Relaxed crystal structures

CsAs4F13 (I-4), relaxed in PBE:
{"group": "I-4", "cell": {"a": 10.036, "c": 6.8}, "sites": [["Cs", "2a", 0, 0, 0], ["As", "8g", 0.0195, 0.3085, 0.4803], ["F", "2c", 0, 0.5, 0.25], ["F", "8g", 0.0749, 0.1728, 0.6348], ["F", "8g", 0.0861, 0.6469, 0.9261], ["F", "8g", 0.1129, 0.2449, 0.2805]]}

CsPF6 (R-3m), relaxed in PBE:
{"group": "R-3m", "cell": {"a": 7.893, "c": 8.031}, "sites": [["Cs", "3a", 0, 0, 0], ["P", "3b", 0, 0, 0.5], ["F", "18h", 0.0977, 0.9023, 0.6183]]}

CsBF4 (I41/amd), relaxed in PBE:
{"group": "I4_1/amd", "origin": 2, "cell": {"a": 5.513, "c": 14.608}, "sites": [["Cs", "4a", 0, 0.75, 0.125], ["B", "4b", 0, 0.25, 0.375], ["F", "16h", 0, 0.0393, 0.3195]]}

CsBe2F5 (P31m), relaxed in PBE:
{"group": "P31m", "cell": {"a": 5.085, "c": 5.824}, "sites": [["Cs", "1a", 0, 0, 0], ["Be", "2b", "1/3", "2/3", 0.47], ["F", "2b", "1/3", "2/3", 0.2148], ["F", "3c", 0.4767, 0, 0.5788]]}

CsB2F7 (Fmm2), relaxed in PBE:
{"group": "Fmm2", "cell": {"a": 11.596, "b": 7.829, "c": 7.814}, "sites": [["Cs", "4a", 0, 0, 0.445], ["B", "8d", 0.1237, 0, 0.9141], ["F", "4a", 0, 0, 0.012], ["F", "8d", 0.2008, 0, 0.0459], ["F", "16e", 0.1219, 0.1472, 0.8179]]}

CsB2F7 (P1), relaxed in PBE:
{"group": "P1", "cell": {"a": 5.973, "b": 8.683, "c": 8.215, "alpha": 39.28, "beta": 63.5, "gamma": 64.8}, "sites": [["Cs", "1a", 0.445, 0.445, 0.555], ["B", "1a", 0.9782, -0.1239, 0.0726], ["B", "1a", -0.0575, 0.8101, 0.7945], ["F", "1a", 0.1499, 0.9913, 0.0088], ["F", "1a", 0.8381, 0.0434, 0.5956], ["F", "1a", 0.1357, 0.7082, 0.7161], ["F", "1a", 0.9661, 0.6398, 0.3265], ["F", "1a", 0.0909, 0.8455, -0.1122], ["F", "1a", 0.7426, 0.0145, 0.0211], ["F", "1a", 0.7709, 0.6562, 1.0147]]}

CsBF4 (P4/nmm), relaxed in PBE:
{"group": "P4/nmm", "origin": 1, "cell": {"a": 6.865, "c": 4.683}, "sites": [["Cs", "2c", 0, 0.5, 0.6508], ["B", "2a", 0, 0, 0], ["F", "8i", 0, 0.1687, 0.1737]]}
